Relaxed structures from a DFT study of an O vacancy near the interface of amorphous Al2O3 on amorphous SiO2

They can include metastable forms and reference structures, such as a clean host or a free molecule. Learned potentials proposed many of the starting structures, and made any amorphous part.

A reaction's end (Al52HO147Si35, charge +1), relaxed in r2SCAN:
235
Lattice="11 0 0 0 11 0 0 0 24.3453" pbc="T T T"
Al 2.389 8.364 0.044
Al 5.37 0.987 0.12
Al 2.505 2.89 0.154
O 2.882 6.316 0.217
Si 7.122 7.392 0.251
O 1.054 1.93 0.375
Si 8.905 5.131 0.419
O 4.191 8.684 0.352
O 4.084 2.142 0.513
Al 6.004 4.792 0.585
O 2.368 10.26 0.596
Al 0.87 0.191 0.746
Al 10.527 2.789 0.849
O 9.455 1.511 1.176
O 7.657 4.328 1.156
O 6.067 6.519 1.19
Al 9.854 7.74 1.217
O 8.091 8.282 1.252
Al 3.832 10.002 1.591
O 5.145 0.175 1.733
O 9.561 6.016 1.653
O 1.864 7.958 1.701
O 2.64 3.672 1.796
Al 2.391 6.281 1.953
O 5.441 4.084 2.084
Al 4.179 2.918 2.186
O 10.926 3.523 2.409
O 0.621 10.838 2.501
Al 8.513 1.24 2.557
O 10.512 8.511 2.593
Al 7.42 9.068 2.83
O 7.5 10.812 2.783
Al 5.439 6.753 2.923
Al 1.257 9.165 2.857
Al 7.129 4.084 3.002
Al 10.327 5.125 3.003
O 1.209 5.507 3.002
O 5.813 8.437 2.979
O 7.094 2.246 3.11
Al 1.518 3.652 3.228
O 3.696 6.406 3.211
O 3.071 9.85 3.169
Al 5.937 0.832 3.256
O 4.42 1.959 3.644
O 8.754 4.365 3.708
Al 0.325 0.832 3.919
O 1.657 1.96 3.926
O 9.611 1.331 3.958
O 6.34 5.58 3.96
O 8.394 8.384 4.106
O 10.161 6.262 4.328
Al 10.195 7.99 4.329
O 2.781 4.026 4.478
O 0.976 8.536 4.504
Al 3.867 10.258 4.67
O 5.55 10.807 4.683
Al 3.04 5.719 4.791
Al 3.167 2.291 4.998
Al 9.121 5.209 5.347
Al 9.417 2.381 5.365
O 10.878 3.346 5.365
O 0.24 10.857 5.462
O 2.997 0.491 5.622
O 3.556 8.786 5.619
Al 6.206 5.93 5.779
Al 7.883 8.203 5.811
O 4.37 5.701 5.92
O 7.984 6.381 6.022
Al 1.871 8.312 5.951
O 8.428 3.656 6.093
O 1.977 6.576 6.119
O 7.967 10.027 6.128
Al 6.498 0.02 6.223
O 6.092 7.723 6.175
O 9.844 8.335 6.213
Al 9.684 10.415 6.446
Al 1.59 0.078 6.59
O 6.567 1.664 6.588
O 9.502 1.245 6.714
O 3.539 2.908 6.741
O 10.304 5.513 6.743
Al 4.725 8.531 6.898
Al 10.947 3.938 6.98
O 6.116 4.568 7.026
Al 7.146 3.15 7.138
Al 4.355 4.491 7.314
O 5.594 9.999 7.28
O 1.658 9.441 7.371
O 1.528 4.213 7.63
O 1.235 1.404 7.674
Al 9.833 6.931 7.668
Al 1.778 5.936 7.783
Al 2.404 2.737 8.151
O 10.094 10.495 8.202
Al 10.48 1.309 8.305
O 10.183 3.118 8.377
O 3.4 5.798 8.488
O 3.979 8.714 8.527
O 0.461 6.881 8.584
O 8.755 8.13 8.554
O 8.72 5.708 8.784
O 7.475 3.255 8.933
O 4.44 3.677 9.019
Al 5.694 9.623 9.02
Al 2.39 9.262 9.05
Al 9.046 4.064 9.33
Al 8.936 9.717 9.275
Al 7.725 7.004 9.427
O 7.315 10.387 9.377
O 6.197 7.928 9.642
O 5.057 0.189 9.678
Al 6.015 3.655 9.824
O 1.964 2.698 9.875
H 1.296 5.132 9.886
O 2.368 10.788 9.945
Al 4.011 5.233 10.105
O 10.826 1.096 10.176
O 5.815 5.311 10.394
Al 0.62 6.696 10.431
O 1.93 7.991 10.367
Al 6.668 0.673 10.52
Al 1.567 1.218 10.771
O 9.796 4.198 10.913
O 9.525 9.947 10.879
O 8.281 1.29 10.951
Al 4.013 10.859 11.034
O 5.949 2.45 11.113
Al 1.446 3.97 11.136
Si 9.647 0.494 11.22
O 4.048 6.725 11.193
O 7.777 6.822 11.174
O 10.258 7.422 11.152
Al 5.905 7.025 11.273
O 3.242 4.196 11.542
Si 3.045 7.941 11.616
O 3.889 9.249 11.587
O 5.784 10.99 11.942
O 2.99 0.91 12.036
O 1.044 5.577 12.046
O 0.944 2.55 12.177
Si 9.046 7.19 12.16
O 7.592 4.025 12.303
Si 9.156 4.373 12.403
Si 6.407 3.015 12.614
O 10.225 0.753 12.711
O 6.01 7.821 12.831
O 9.3 5.842 13.019
O 2.255 7.642 12.986
Si 3.634 4.027 13.16
O 5.239 3.971 13.216
O 8.577 8.34 13.178
Si 10.814 2.128 13.331
O 9.812 3.359 13.445
Si 6.052 0.288 13.51
Si 1.654 6.204 13.456
O 6.765 1.763 13.568
Si 3.187 1.074 13.672
Si 7.08 8.478 13.838
O 3.111 2.675 13.888
O 2.889 5.242 13.914
O 6.88 10.084 14.139
O 4.587 0.465 14.166
O 2.061 0.214 14.416
O 0.568 6.386 14.601
O 0.201 1.846 14.859
O 7.052 7.765 15.277
Si 1.033 0.666 15.594
Si 10.965 6.521 16.104
O 0.159 10.439 16.114
O 10.381 8.011 16.348
O 9.775 5.455 16.376
O 1.857 1.287 16.807
Si 6.867 7.854 16.876
O 1.175 6.239 17.122
O 5.406 7.275 17.242
Si 10.681 9.346 17.215
O 7.064 9.429 17.328
O 8.181 1.176 17.595
O 1.702 3.723 17.63
O 7.812 6.738 17.562
Si 8.855 5.523 17.726
O 8.226 4.011 17.932
O 3.211 8.309 17.907
O 9.433 9.927 18.036
Si 1.881 2.208 18.119
Si 7.97 10.585 18.085
Si 1.867 5.233 18.171
O 3.425 5.669 18.201
Si 4.216 7.091 18.284
O 0.738 8.994 18.366
Si 8.032 2.517 18.576
O 3.313 2.005 18.846
O 9.788 6.071 18.938
Si 2.213 8.994 18.97
O 0.757 1.703 19.195
O 6.542 2.289 19.208
O 2.642 10.507 19.23
O 1.141 5.276 19.627
O 7.316 10.779 19.566
O 9.072 2.415 19.838
O 4.691 7.221 19.843
Si 3.348 0.776 19.909
Si 6.351 0.961 20.144
O 4.852 0.397 20.207
Si 10.7 5.74 20.238
O 2.324 8.118 20.331
Si 0.812 1.375 20.804
O 9.764 4.689 21.023
Si 3.642 7.505 21.056
O 2.4 1.204 21.178
Si 9.603 3.123 21.211
O 10.985 0.081 21.279
O 0.009 6.823 21.363
O 0.092 2.589 21.583
O 6.628 1.362 21.656
O 3.347 6.186 21.932
O 4.299 8.611 22.038
O 9.916 8.952 22.119
O 8.581 2.842 22.43
Si 10.106 10.494 22.526
Si 0.013 7.85 22.597
O 8.681 0.227 22.706
Si 7.728 1.52 22.812
O 1.523 8.332 22.921
O 2.488 4.05 23.264
Si 3.427 5.346 23.308
Si 5.052 9.129 23.337
O 5.131 10.701 23.367
O 6.464 8.339 23.508
O 4.96 4.896 23.605
O 7.998 6.202 23.889
O 10.486 7.33 24.04
O 10.824 10.491 23.959
O 6.896 1.728 24.182
O 10.015 4.154 24.227

A reaction's end (Al52HO147Si35, charge +1), relaxed in r2SCAN:
235
Lattice="11 0 0 0 11 0 0 0 24.3453" pbc="T T T"
Al 2.392 8.418 0.027
Al 5.381 1.025 0.109
Al 2.503 2.916 0.124
O 2.891 6.356 0.201
Si 7.124 7.432 0.229
O 1.041 1.964 0.33
O 4.191 8.749 0.321
Si 8.9 5.178 0.409
O 4.089 2.176 0.48
Al 5.995 4.829 0.569
O 2.351 10.31 0.571
Al 0.839 0.228 0.715
Al 10.518 2.823 0.816
O 7.649 4.364 1.125
O 9.466 1.528 1.156
O 6.071 6.555 1.169
Al 9.848 7.774 1.213
O 8.091 8.327 1.226
Al 3.813 10.055 1.569
O 5.137 0.212 1.715
O 9.533 6.059 1.653
O 1.879 8.012 1.686
O 2.64 3.687 1.764
Al 2.389 6.332 1.928
O 5.436 4.117 2.065
Al 4.18 2.943 2.16
O 10.921 3.544 2.387
Al 8.51 1.268 2.533
O 0.606 10.879 2.476
O 10.515 8.546 2.58
Al 7.417 9.099 2.809
Al 1.252 9.212 2.841
O 7.495 10.841 2.761
O 1.202 5.537 2.948
Al 5.444 6.782 2.904
Al 7.129 4.111 2.978
Al 10.327 5.151 2.974
O 5.813 8.465 2.961
O 7.091 2.276 3.08
Al 5.935 0.863 3.239
Al 1.522 3.681 3.187
O 3.7 6.438 3.181
O 3.062 9.901 3.15
O 4.423 1.993 3.625
O 8.755 4.389 3.677
Al 0.318 0.879 3.896
O 9.595 1.352 3.943
O 1.662 1.992 3.892
O 6.348 5.606 3.939
O 8.393 8.395 4.072
O 10.167 6.276 4.309
Al 10.199 8.005 4.305
O 2.773 4.062 4.444
O 0.974 8.572 4.485
Al 3.864 10.297 4.65
O 5.55 10.829 4.66
Al 3.054 5.749 4.755
Al 3.163 2.33 4.977
Al 9.118 5.208 5.316
Al 9.4 2.377 5.369
O 10.874 3.311 5.375
O 0.242 10.898 5.439
O 3.001 0.532 5.601
O 3.562 8.816 5.59
Al 6.21 5.946 5.762
Al 7.881 8.219 5.774
O 4.381 5.72 5.883
Al 1.877 8.346 5.925
O 7.995 6.396 6.007
O 8.39 3.659 6.055
O 1.991 6.603 6.062
O 6.097 7.738 6.147
O 7.968 10.037 6.097
Al 6.498 0.03 6.2
O 9.841 8.345 6.176
Al 9.687 10.428 6.415
Al 1.592 0.13 6.567
O 6.54 1.676 6.556
O 9.477 1.242 6.712
O 3.531 2.951 6.713
O 10.299 5.49 6.699
Al 4.728 8.549 6.867
Al 10.955 3.927 6.979
O 6.105 4.595 7.028
Al 7.112 3.16 7.114
Al 4.345 4.526 7.295
O 1.68 9.489 7.335
O 5.605 10.006 7.263
O 1.523 4.237 7.644
Al 9.822 6.924 7.588
O 1.247 1.44 7.674
Al 1.807 5.952 7.717
Al 2.442 2.781 8.179
O 10.11 10.484 8.165
Al 10.486 1.307 8.296
O 10.154 3.11 8.355
O 3.426 5.817 8.432
O 0.479 6.915 8.456
O 8.78 8.111 8.528
O 3.995 8.725 8.509
O 8.72 5.691 8.739
O 7.405 3.244 8.915
O 4.351 3.655 9.019
Al 2.403 9.325 9.01
Al 5.704 9.597 9
Al 8.947 9.705 9.225
Al 8.988 4.038 9.282
O 7.325 10.366 9.346
Al 7.761 6.992 9.414
O 6.231 7.899 9.649
O 5.056 0.123 9.701
Al 5.935 3.615 9.827
O 1.946 2.761 9.888
O 2.388 10.834 9.937
O 10.818 1.056 10.148
Al 3.902 5.249 10.122
Al 0.673 6.672 10.243
O 1.906 8.08 10.288
O 5.732 5.257 10.43
Al 6.669 0.611 10.533
Al 1.56 1.271 10.77
O 9.545 9.864 10.833
O 9.612 4.075 10.899
O 8.284 1.201 10.984
O 5.946 2.39 11.109
Al 1.393 4.064 11.149
O 4.042 6.789 11.117
Al 3.987 10.826 11.058
Si 9.668 0.411 11.201
O 7.826 6.736 11.157
O 10.379 7.274 11.22
Al 5.904 6.962 11.252
Si 2.972 7.929 11.566
O 3.176 4.258 11.677
O 3.742 9.274 11.752
O 5.773 10.909 11.944
O 3.015 0.956 12.035
O 0.884 2.505 12.117
Si 9.098 7.084 12.146
O 7.442 4.056 12.404
Si 9.019 4.222 12.382
Si 6.358 2.914 12.638
O 10.276 0.626 12.687
O 0.882 5.067 12.824
O 2.139 7.417 12.847
O 6.038 7.716 12.83
H 10.924 5.335 12.944
O 9.385 5.691 12.991
O 8.605 8.191 13.204
Si 10.792 2.047 13.279
O 5.178 3.773 13.309
Si 3.598 3.982 13.267
O 9.66 3.168 13.387
Si 6.044 0.207 13.51
O 6.808 1.658 13.546
Si 3.163 1.059 13.677
Si 1.779 6.131 13.746
Si 7.097 8.378 13.848
O 2.976 2.651 13.957
O 3.098 5.274 14.117
O 6.864 9.986 14.125
O 4.585 0.478 14.163
O 2.046 0.152 14.394
O 0.203 1.834 14.814
O 0.775 6.564 14.891
O 7.069 7.713 15.315
Si 1.032 0.665 15.564
O 0.105 10.505 16.153
Si 0.025 6.596 16.327
O 9.832 5.508 16.45
O 10.399 8.064 16.546
O 1.92 1.306 16.727
Si 6.88 7.818 16.917
O 5.425 7.196 17.266
Si 10.683 9.456 17.318
O 1.152 6.261 17.409
O 7.076 9.398 17.37
O 8.153 1.173 17.616
O 7.847 6.738 17.634
O 1.619 3.683 17.698
Si 8.88 5.513 17.784
O 3.151 8.129 17.832
O 8.243 4.002 17.912
Si 1.851 2.143 18.093
Si 7.935 10.592 18.136
O 9.421 9.979 18.153
Si 1.866 5.151 18.326
O 3.443 5.545 18.295
Si 4.215 6.988 18.287
O 0.809 9.216 18.428
Si 8.032 2.526 18.581
O 3.251 2.001 18.892
Si 2.31 8.984 18.903
O 9.797 5.979 19.04
O 3.022 10.408 19.03
O 0.717 1.469 19.066
O 6.535 2.343 19.206
O 7.235 10.814 19.592
O 9.068 2.432 19.849
O 1.15 5.14 19.784
O 4.691 7.228 19.832
Si 3.368 0.718 19.882
Si 6.356 1.055 20.195
Si 10.703 5.652 20.348
O 2.345 8.169 20.307
O 4.849 0.578 20.401
Si 0.739 1.243 20.695
Si 3.653 7.547 21.047
O 2.281 0.892 21.089
Si 9.694 3.052 21.227
O 9.74 4.641 21.166
O 10.711 0.144 21.252
O 0.251 2.617 21.377
O 0.047 6.769 21.422
O 6.755 1.52 21.659
O 3.35 6.236 21.926
O 4.318 8.667 22.004
O 9.922 8.896 22.111
O 8.893 2.571 22.542
Si 9.997 10.439 22.54
Si 0.047 7.841 22.613
O 8.502 10.994 22.82
Si 7.786 1.439 22.879
O 1.547 8.37 22.895
O 2.491 4.087 23.242
Si 3.428 5.385 23.293
Si 5.065 9.181 23.309
O 5.173 10.753 23.334
O 6.46 8.368 23.483
O 4.963 4.931 23.582
O 8.015 6.254 23.868
O 10.806 10.513 23.919
O 10.547 7.349 24.072
O 6.922 1.749 24.211
O 10.021 4.213 24.224

A reaction's end (Al52HO147Si35, charge +1), relaxed in HSE06:
235
Lattice="11 0 0 0 11 0 0 0 24.3453" pbc="T T T"
Al 5.371 0.993 0.117
Al 2.376 8.364 0.059
Al 2.501 2.887 0.168
O 2.88 6.314 0.238
Si 7.112 7.392 0.273
O 1.046 1.933 0.385
Si 8.888 5.129 0.434
O 4.173 8.698 0.359
O 4.083 2.144 0.519
Al 5.992 4.801 0.603
O 2.34 10.258 0.609
Al 0.844 0.195 0.755
Al 10.519 2.787 0.862
O 9.464 1.499 1.199
O 7.64 4.334 1.174
O 6.055 6.523 1.208
Al 9.845 7.733 1.227
O 8.085 8.275 1.271
Al 3.811 10.022 1.587
O 5.136 0.182 1.732
O 9.56 6.009 1.657
O 1.863 7.957 1.716
O 2.635 3.657 1.81
Al 2.39 6.284 1.971
O 5.433 4.081 2.096
Al 4.175 2.912 2.193
O 10.923 3.524 2.417
O 0.613 10.84 2.513
Al 8.507 1.236 2.568
O 10.514 8.507 2.595
Al 7.416 9.068 2.844
O 7.489 10.812 2.788
Al 5.435 6.751 2.941
Al 1.253 9.169 2.862
Al 7.119 4.084 3.011
Al 10.323 5.119 3.011
O 1.206 5.5 3.006
O 5.82 8.428 3.002
O 7.088 2.243 3.111
Al 1.514 3.654 3.239
O 3.693 6.404 3.229
O 3.068 9.863 3.171
Al 5.931 0.831 3.258
O 4.411 1.955 3.651
O 8.745 4.36 3.718
Al 0.318 0.835 3.927
O 1.646 1.966 3.944
O 9.604 1.332 3.967
O 6.333 5.574 3.968
O 8.402 8.397 4.113
O 10.151 6.264 4.323
Al 10.195 7.992 4.334
O 2.78 4.025 4.486
O 0.974 8.54 4.51
Al 3.862 10.272 4.672
O 5.545 10.818 4.691
Al 3.047 5.713 4.807
Al 3.159 2.293 5.005
Al 9.117 5.217 5.348
Al 9.414 2.398 5.359
O 10.865 3.372 5.354
O 0.234 10.855 5.464
O 2.988 0.498 5.627
O 3.558 8.802 5.622
Al 6.204 5.932 5.785
Al 7.887 8.206 5.814
O 4.373 5.699 5.934
O 7.978 6.386 6.017
Al 1.877 8.317 5.952
O 8.438 3.666 6.11
O 1.987 6.583 6.125
O 7.966 10.031 6.127
Al 6.501 0.026 6.226
O 6.095 7.726 6.179
O 9.838 8.334 6.216
Al 9.677 10.43 6.442
Al 1.583 0.075 6.592
O 6.586 1.667 6.589
O 9.507 1.259 6.705
O 10.301 5.53 6.739
O 3.529 2.914 6.755
Al 4.733 8.545 6.892
Al 10.921 3.949 6.974
O 6.117 4.563 7.016
Al 7.15 3.155 7.144
Al 4.362 4.487 7.328
O 5.603 10.005 7.287
O 1.665 9.443 7.374
O 1.504 4.216 7.621
O 1.224 1.404 7.668
Al 9.835 6.938 7.672
Al 1.775 5.932 7.784
Al 2.371 2.742 8.134
O 10.079 10.511 8.194
Al 10.474 1.318 8.296
O 10.177 3.124 8.376
O 3.391 5.776 8.491
O 3.989 8.715 8.519
O 0.46 6.871 8.591
O 8.766 8.137 8.559
O 8.724 5.721 8.782
O 7.483 3.271 8.934
O 4.478 3.691 9.029
Al 5.699 9.617 9.024
Al 2.405 9.265 9.051
Al 9.048 4.08 9.327
Al 8.939 9.723 9.274
Al 7.737 7.016 9.432
O 7.316 10.374 9.392
O 6.203 7.92 9.638
O 5.068 0.182 9.684
Al 6.037 3.661 9.844
O 1.981 2.701 9.866
H 1.3 5.127 9.884
O 2.378 10.791 9.939
Al 4.028 5.226 10.101
O 10.835 1.099 10.162
O 5.83 5.314 10.413
Al 0.624 6.698 10.437
O 1.935 7.992 10.36
Al 6.673 0.662 10.529
Al 1.574 1.221 10.759
O 8.288 1.276 10.935
O 9.773 4.212 10.913
O 9.547 9.95 10.868
Al 4.016 10.857 11.03
O 5.971 2.448 11.122
Al 1.472 3.97 11.134
Si 9.659 0.495 11.204
O 4.054 6.721 11.178
O 7.787 6.833 11.174
O 10.27 7.423 11.172
Al 5.912 7.021 11.266
O 3.259 4.192 11.544
Si 3.054 7.935 11.601
O 3.897 9.242 11.561
O 5.779 10.993 11.948
O 2.99 0.903 12.032
O 1.064 5.576 12.042
O 0.951 2.548 12.158
Si 9.051 7.192 12.168
O 7.596 4.018 12.337
Si 9.157 4.376 12.407
Si 6.416 3.003 12.628
O 10.231 0.76 12.693
O 6.008 7.811 12.823
O 9.298 5.843 13.023
O 2.274 7.637 12.977
O 5.243 3.948 13.231
Si 3.642 4.021 13.162
O 8.568 8.333 13.187
Si 10.824 2.128 13.314
O 9.836 3.366 13.436
Si 6.049 0.282 13.515
Si 1.673 6.203 13.45
O 6.772 1.749 13.576
Si 3.188 1.071 13.665
Si 7.068 8.467 13.835
O 3.104 2.671 13.877
O 2.903 5.239 13.91
O 6.865 10.07 14.137
O 4.586 0.471 14.168
O 2.067 0.207 14.408
O 0.59 6.388 14.596
O 0.205 1.834 14.839
O 7.02 7.755 15.272
Si 1.04 0.664 15.581
Si 10.986 6.52 16.098
O 0.181 10.435 16.114
O 10.41 8.011 16.344
O 9.794 5.46 16.369
O 1.862 1.304 16.782
Si 6.863 7.846 16.871
O 1.192 6.231 17.113
Si 10.698 9.345 17.212
O 5.411 7.27 17.268
O 7.077 9.419 17.313
O 7.816 6.727 17.536
O 8.181 1.171 17.569
O 1.696 3.723 17.645
Si 8.859 5.518 17.707
O 8.231 4.005 17.896
O 3.214 8.291 17.922
O 9.442 9.929 18.014
Si 1.885 2.204 18.106
Si 7.978 10.581 18.062
Si 1.868 5.233 18.175
O 3.428 5.658 18.213
Si 4.218 7.077 18.301
O 0.747 8.996 18.37
Si 8.037 2.514 18.544
O 3.317 2.002 18.826
O 9.775 6.064 18.931
Si 2.221 8.99 18.975
O 0.768 1.677 19.174
O 6.551 2.288 19.183
O 2.656 10.502 19.214
O 7.318 10.779 19.537
O 1.13 5.297 19.622
O 9.08 2.421 19.801
Si 3.353 0.776 19.887
O 4.687 7.202 19.861
Si 6.356 0.961 20.114
O 4.858 0.403 20.179
Si 10.687 5.745 20.232
O 2.335 8.13 20.345
Si 0.82 1.372 20.783
O 9.757 4.685 21.01
Si 3.644 7.501 21.072
O 2.405 1.202 21.154
Si 9.607 3.119 21.178
O 10.988 0.093 21.281
O 10.987 6.82 21.366
O 0.102 2.599 21.537
O 6.633 1.351 21.627
O 3.343 6.189 21.953
O 4.308 8.602 22.05
O 9.926 8.959 22.108
O 8.593 2.818 22.395
Si 10.108 10.497 22.52
Si -0.001 7.846 22.602
O 8.677 0.216 22.695
Si 7.727 1.509 22.783
O 1.509 8.31 22.941
O 2.488 4.052 23.284
Si 3.422 5.349 23.328
Si 5.044 9.132 23.351
O 5.115 10.703 23.377
O 6.454 8.348 23.54
O 4.954 4.9 23.622
O 7.977 6.198 23.91
O 10.452 7.337 24.039
O 10.818 10.501 23.951
O 6.894 1.722 24.151
O 9.981 4.138 24.241

A reaction's end (Al52HO147Si35, charge +1), relaxed in HSE06:
235
Lattice="11 0 0 0 11 0 0 0 24.3453" pbc="T T T"
Al 2.386 8.395 0.047
Al 5.372 1.01 0.118
Al 2.507 2.909 0.145
O 2.89 6.339 0.216
Si 7.12 7.413 0.252
O 4.182 8.729 0.348
O 1.05 1.957 0.361
Si 8.895 5.155 0.418
O 4.087 2.164 0.502
Al 5.997 4.818 0.585
O 2.342 10.284 0.593
Al 0.842 0.22 0.734
Al 10.523 2.809 0.842
O 7.647 4.351 1.144
O 9.473 1.517 1.179
O 6.068 6.54 1.188
Al 9.843 7.758 1.221
O 8.087 8.302 1.249
O 9.552 6.036 1.646
Al 3.808 10.043 1.581
O 5.131 0.201 1.727
O 1.874 7.986 1.702
O 2.646 3.682 1.782
Al 2.395 6.31 1.945
O 5.44 4.1 2.077
Al 4.181 2.933 2.177
O 10.928 3.538 2.401
Al 8.508 1.253 2.546
O 0.609 10.866 2.491
O 10.517 8.531 2.583
Al 7.414 9.087 2.823
Al 1.253 9.197 2.848
O 7.489 10.83 2.768
Al 5.447 6.765 2.921
Al 7.127 4.097 2.988
Al 10.331 5.138 2.983
O 1.209 5.521 2.969
O 5.82 8.443 2.98
O 7.092 2.261 3.089
Al 5.933 0.852 3.246
Al 1.525 3.672 3.204
O 3.704 6.42 3.196
O 3.062 9.887 3.161
O 4.42 1.98 3.636
O 8.754 4.378 3.682
Al 0.318 0.869 3.906
O 1.66 1.984 3.906
O 9.596 1.339 3.951
O 6.346 5.588 3.95
O 8.399 8.396 4.081
O 10.157 6.27 4.304
Al 10.197 7.998 4.311
O 2.779 4.046 4.457
O 0.971 8.563 4.494
Al 3.862 10.294 4.657
O 5.548 10.824 4.67
Al 3.062 5.731 4.769
Al 3.161 2.318 4.987
Al 9.112 5.205 5.315
Al 9.402 2.376 5.365
O 10.87 3.314 5.368
O 0.239 10.885 5.444
O 2.995 0.524 5.607
O 3.565 8.816 5.598
Al 6.209 5.935 5.769
Al 7.885 8.209 5.78
O 4.383 5.707 5.898
Al 1.883 8.338 5.928
O 7.99 6.389 6.006
O 8.399 3.655 6.061
O 2.001 6.597 6.067
O 7.969 10.029 6.1
Al 6.502 0.023 6.205
O 6.1 7.728 6.155
O 9.836 8.334 6.179
Al 9.683 10.428 6.413
Al 1.587 0.114 6.57
O 6.556 1.666 6.557
O 9.481 1.24 6.706
O 3.525 2.941 6.731
O 10.296 5.491 6.692
Al 4.737 8.549 6.867
Al 10.936 3.925 6.972
O 6.107 4.578 7.02
Al 7.119 3.151 7.114
Al 4.351 4.509 7.309
O 1.688 9.479 7.34
O 5.614 10.001 7.27
O 1.504 4.227 7.635
Al 9.825 6.919 7.589
O 1.238 1.427 7.669
Al 1.804 5.937 7.717
Al 2.409 2.771 8.162
O 10.1 10.486 8.159
Al 10.482 1.302 8.288
O 10.152 3.103 8.351
O 3.416 5.788 8.438
O 0.48 6.897 8.456
O 8.788 8.105 8.529
O 4.006 8.716 8.507
O 8.729 5.691 8.739
O 7.418 3.245 8.91
O 4.39 3.662 9.03
Al 2.419 9.316 9.013
Al 5.71 9.584 9.005
Al 8.949 9.699 9.221
Al 8.995 4.04 9.277
Al 7.773 6.989 9.416
O 7.326 10.348 9.358
O 6.241 7.885 9.643
O 5.066 0.108 9.709
Al 5.964 3.615 9.836
O 1.966 2.75 9.88
O 2.398 10.826 9.935
O 10.827 1.049 10.135
Al 3.929 5.229 10.115
Al 0.677 6.659 10.242
O 1.916 8.064 10.278
O 5.756 5.254 10.438
Al 6.675 0.595 10.539
Al 1.568 1.262 10.762
O 9.564 9.857 10.82
O 9.597 4.07 10.896
O 8.293 1.178 10.973
O 5.974 2.388 11.113
Al 1.409 4.056 11.141
O 4.053 6.771 11.102
Al 3.991 10.815 11.059
Si 9.68 0.401 11.185
O 7.839 6.736 11.155
Al 5.914 6.955 11.242
O 10.389 7.269 11.222
Si 2.984 7.91 11.549
O 3.188 4.252 11.671
O 3.756 9.252 11.725
O 5.768 10.914 11.95
O 3.011 0.929 12.043
O 0.894 2.496 12.103
Si 9.109 7.075 12.145
O 7.452 4.05 12.432
Si 9.027 4.217 12.383
Si 6.37 2.906 12.645
O 10.29 0.618 12.668
O 0.898 5.058 12.816
O 2.158 7.404 12.834
O 6.044 7.716 12.811
H 10.945 5.32 12.938
O 9.399 5.682 12.984
O 8.607 8.175 13.204
Si 10.802 2.034 13.263
O 5.184 3.76 13.305
Si 3.606 3.974 13.26
O 9.68 3.161 13.375
Si 6.05 0.204 13.512
O 6.816 1.651 13.55
Si 3.175 1.052 13.682
Si 1.791 6.123 13.735
Si 7.096 8.373 13.832
O 2.986 2.643 13.944
O 3.107 5.265 14.11
O 6.873 9.979 14.108
O 4.597 0.477 14.169
O 2.075 0.154 14.426
O 0.201 1.806 14.796
O 0.779 6.558 14.868
O 7.039 7.711 15.295
Si 1.042 0.667 15.573
O 0.157 10.481 16.165
Si 0.018 6.602 16.296
O 9.836 5.504 16.432
O 10.372 8.064 16.49
O 1.881 1.351 16.742
Si 6.872 7.832 16.894
O 5.416 7.245 17.277
O 7.09 9.41 17.331
Si 10.683 9.427 17.299
O 1.154 6.307 17.377
O 8.146 1.187 17.589
O 7.828 6.733 17.59
O 1.665 3.745 17.675
Si 8.87 5.522 17.754
O 8.233 4.012 17.896
O 3.192 8.236 17.892
Si 1.868 2.211 18.09
O 9.428 9.996 18.109
Si 7.945 10.602 18.096
Si 1.865 5.212 18.31
O 3.432 5.627 18.304
Si 4.221 7.056 18.313
O 0.761 9.102 18.431
Si 8.023 2.533 18.56
O 3.287 2.03 18.843
O 9.782 6.025 18.997
Si 2.259 8.999 18.956
O 0.744 1.616 19.117
O 2.797 10.486 19.131
O 6.534 2.334 19.197
O 7.256 10.809 19.555
O 9.06 2.446 19.823
O 1.123 5.187 19.753
Si 3.346 0.785 19.881
O 4.708 7.243 19.86
Si 6.343 1.022 20.15
O 4.842 0.501 20.276
Si 10.676 5.701 20.311
O 2.351 8.153 20.336
Si 0.775 1.357 20.736
O 2.341 1.116 21.125
O 9.698 4.691 21.101
Si 3.659 7.532 21.069
Si 9.623 3.11 21.204
O 10.852 0.154 21.255
O 0.009 6.802 21.404
O 0.158 2.654 21.456
O 6.672 1.436 21.644
O 3.361 6.215 21.938
O 4.312 8.64 22.042
O 9.944 8.95 22.089
O 8.717 2.71 22.472
Si 10.061 10.489 22.516
Si 0.024 7.86 22.608
O 8.588 0.106 22.747
Si 7.744 1.473 22.829
O 1.531 8.341 22.924
O 2.499 4.074 23.262
Si 3.432 5.371 23.31
Si 5.056 9.16 23.341
O 5.14 10.73 23.362
O 6.458 8.363 23.519
O 4.964 4.919 23.602
O 7.996 6.228 23.888
O 10.823 10.531 23.918
O 10.486 7.369 24.05
O 6.905 1.727 24.184
O 10.003 4.177 24.234
